Sc4Co3Ga (P4/mmm)

The starting structure is a guess, made by putting other elements into another crystal's structure, and relaxing or resizing it with learned potentials.

PBEsol: plane-wave DFT (VASP), gave the structure
MACE-MPA-0: machine-learned potential, relaxed for itself
r2SCAN: meta-GGA DFT (GPAW), at the PBEsol geometry

Computing times, on virtual CPUs of a shared Intel Xeon server
Method | k-points | One run
PBEsol (VASP) | 11×11×3 | not given
r2SCAN (GPAW) | 11×11×3 | 7 min on 8 CPUs
MACE-MPA-0 | n/a | under 1 s on 1 CPU
PBEsol+DMFT (w2dynamics) | 12×12×4 | not given
One run is the wall time to compute the 8-atom cell from scratch, at fixed geometry with those k-points, plus any analysis of its bands, orbitals and charges, which differs between methods. DMFT's k-points and times are for primitive cells, which can have fewer atoms, and one run covers its bands and all the iterations of its loop.

The anisotropy is the energy with the spins across an axis, as a mean over such directions, less that with them along it. Here that axis is the crystal's main axis of symmetry. It is the spin-orbit part alone, with no dipolar or shape energy, for a perfectly ordered crystal at 0 K, from the magnetic force theorem on a finer k-mesh than the one listed (in the first method, 21×21×5). In tests on 17 metals, PBEsol gave the measured sign for 16, but came within a factor of two for only 10. The spins were started parallel, and another order may lie lower.

The crystal is tetragonal (P4/mmm). Its primitive cell in extended XYZ format, in Å:
8
Lattice="3.1098 0 0 0 3.1098 0 0 0 12.8257" pbc="T T T"
Sc 0 0 1.528
Sc 0 0 11.297
Sc 0 0 4.561
Sc 0 0 8.265
Co 1.555 1.555 0
Co 1.555 1.555 3.094
Co 1.555 1.555 9.732
Ga 1.555 1.555 6.413

Formation energy (eV/atom): PBEsol gives −0.438, MACE-MPA-0 gives −0.425
Spin moment per atom (μB): PBEsol gives 0.09, r2SCAN gives 0.15
Volume per atom (Å³): PBEsol gives 15.50, MACE-MPA-0 gives 16.21
Magnetocrystalline anisotropy (positive for an easy axis), in meV/atom: PBEsol gives 0.001

It has no band gap in PBEsol, and the states at the Fermi level are mainly Co d and Sc d. Dynamical mean-field theory (PBEsol+DMFT in w2dynamics; U = 7.3 eV and J = 0.88 eV on Co d) describes the paramagnet at 600 K. Such results depend on U and J. The paramagnet is a Fermi liquid. It has a mass enhancement of 1.5 and no large unscreened d moment.

At 0 K, MACE-MPA-0 finds no imaginary vibration in a supercell of 32 atoms.